Relaxed crystal structures

Mn2Cu4Ga9 (P-3m1), relaxed in r2SCAN:
{"group": "P-3m1", "cell": {"a": 4.131, "c": 15.256}, "sites": [["Cu", "2d", "1/3", "2/3", 0.0439], ["Cu", "2d", "1/3", "2/3", 0.3853], ["Mn", "2d", "1/3", "2/3", 0.7153], ["Ga", "2d", "1/3", "2/3", 0.2106], ["Ga", "2d", "1/3", "2/3", 0.5468], ["Ga", "2d", "1/3", "2/3", 0.8778], ["Ga", "1a", 0, 0, 0], ["Ga", "2c", 0, 0, 0.3342]]}

MnCd2In4Sn2 (C2/m), relaxed in r2SCAN:
{"group": "C2/m", "cell": {"a": 13.084, "b": 4.408, "c": 8.06, "beta": 99.27}, "sites": [["Mn", "2a", 0, 0, 0], ["Cd", "4i", 0.045, 0, 0.675], ["In", "4i", 0.3603, 0, 0.5323], ["In", "4i", 0.3759, 0, 0.0643], ["Sn", "4i", 0.1853, 0, 0.2206]]}

MnCd2In4Pb2 (Immm), relaxed in r2SCAN:
{"group": "Immm", "cell": {"a": 9.276, "b": 11.192, "c": 4.424}, "sites": [["Mn", "2a", 0, 0, 0], ["In", "8n", 0.3342, 0.3622, 0], ["Cd", "4e", 0.3395, 0, 0], ["Pb", "4g", 0, 0.3044, 0]]}

MnCd2In4Pb2 (C2/m), relaxed in r2SCAN:
{"group": "C2/m", "cell": {"a": 13.403, "b": 4.212, "c": 9.123, "beta": 116.95}, "sites": [["Mn", "2a", 0, 0, 0], ["Cd", "4i", 0.0177, 0, 0.6716], ["In", "4i", 0.3446, 0, 0.0485], ["In", "4i", 0.3857, 0, 0.7532], ["Pb", "4i", 0.3136, 0, 0.379]]}

MnCd2In4Pb2 (P-1), relaxed in r2SCAN:
{"group": "P-1", "cell": {"a": 6.898, "b": 7.815, "c": 9.43, "alpha": 66.48, "beta": 89.9, "gamma": 77.22}, "sites": [["Mn", "2i", 0.2264, 0.0066, 0.498], ["Cd", "2i", 0.2366, 0.0317, 0.8288], ["Cd", "2i", 0.2516, 0.9816, 0.1653], ["In", "2i", 0.072, 0.7368, 0.7597], ["In", "2i", 0.0878, 0.6836, 0.4513], ["In", "2i", 0.4283, 0.3003, 0.5545], ["In", "2i", 0.4435, 0.2449, 0.2545], ["Pb", "2i", 0.0939, 0.6457, 0.116], ["Pb", "2i", 0.4166, 0.3457, 0.8923]]}

MnCd2In4Pb2 (Cmmm), relaxed in r2SCAN:
{"group": "Cmmm", "cell": {"a": 4.659, "b": 22.282, "c": 4.439}, "sites": [["Mn", "2a", 0, 0, 0], ["In", "4i", 0, 0.4258, 0], ["In", "4j", 0, 0.0798, 0.5], ["Pb", "4i", 0, 0.1966, 0], ["Cd", "4j", 0, 0.3185, 0.5]]}

MnCuSn4 (P4/mcc), relaxed in r2SCAN:
{"group": "P4/mcc", "cell": {"a": 6.718, "c": 5.51}, "sites": [["Mn", "2a", 0, 0, 0.25], ["Cu", "2c", 0.5, 0.5, 0.25], ["Sn", "8m", 0.1613, 0.6616, 0]]}

MnHg2In4Pb2 (C2/m), relaxed in r2SCAN:
{"group": "C2/m", "cell": {"a": 15.732, "b": 3.405, "c": 9.266, "beta": 112.56}, "sites": [["Mn", "2a", 0, 0, 0], ["Hg", "4i", 0.022, 0, 0.6706], ["In", "4i", 0.3802, 0, 0.7421], ["In", "4i", 0.3424, 0, 0.0419], ["Pb", "4i", 0.3107, 0, 0.3778]]}

MnHg2In4Pb2 (P2/m), relaxed in r2SCAN:
{"group": "P2/m", "cell": {"a": 7.607, "b": 3.142, "c": 9.957, "beta": 91.01}, "sites": [["Mn", "1a", 0, 0, 0], ["Hg", "2n", 0.5439, 0.5, 0.7321], ["In", "2n", 0.9506, 0.5, 0.761], ["In", "2n", 0.693, 0.5, 0.0329], ["Pb", "2n", 0.7686, 0.5, 0.4714]]}

MnHg2In4Sn2 (P2/m), relaxed in r2SCAN:
{"group": "P2/m", "cell": {"a": 7.607, "b": 3.083, "c": 9.71, "beta": 90.94}, "sites": [["Mn", "1a", 0, 0, 0], ["Hg", "2n", 0.538, 0.5, 0.719], ["In", "2n", 0.948, 0.5, 0.757], ["In", "2n", 0.6912, 0.5, 0.0344], ["Sn", "2n", 0.778, 0.5, 0.4703]]}

MnHg2Ga4Sn2 (P2/m), relaxed in r2SCAN:
{"group": "P2/m", "cell": {"a": 7.034, "b": 2.96, "c": 9.221, "beta": 90.67}, "sites": [["Mn", "1a", 0, 0, 0], ["Hg", "2n", 0.5327, 0.5, 0.7396], ["Ga", "2n", 0.9684, 0.5, 0.767], ["Ga", "2n", 0.6958, 0.5, 0.0202], ["Sn", "2n", 0.7777, 0.5, 0.4802]]}

MnHg2In4Sn2 (P2/m), relaxed in r2SCAN:
{"group": "P2/m", "cell": {"a": 7.793, "b": 3.083, "c": 9.526, "beta": 91.24}, "sites": [["Mn", "1a", 0, 0, 0], ["Hg", "2n", 0.553, 0.5, 0.7224], ["Sn", "2n", 0.9483, 0.5, 0.7511], ["In", "2n", 0.6918, 0.5, 0.0406], ["In", "2n", 0.7608, 0.5, 0.4562]]}

MnHg2In4Sn2 (C2/m), relaxed in r2SCAN:
{"group": "C2/m", "cell": {"a": 13.197, "b": 4.504, "c": 7.888, "beta": 96.44}, "sites": [["Mn", "2a", 0, 0, 0], ["Hg", "4i", 0.0603, 0, 0.6749], ["In", "4i", 0.3559, 0, 0.5339], ["In", "4i", 0.375, 0, 0.0524], ["Sn", "4i", 0.1839, 0, 0.2172]]}
